Relaxed crystal structures

Sc2GeTe4 (R-3m), relaxed in HSE06:
{"group": "R-3m", "cell": {"a": 4.167, "c": 42.074}, "sites": [["Ge", "3a", 0, 0, 0], ["Sc", "6c", 0, 0, 0.4204], ["Te", "6c", 0, 0, 0.1226], ["Te", "6c", 0, 0, 0.292]]}
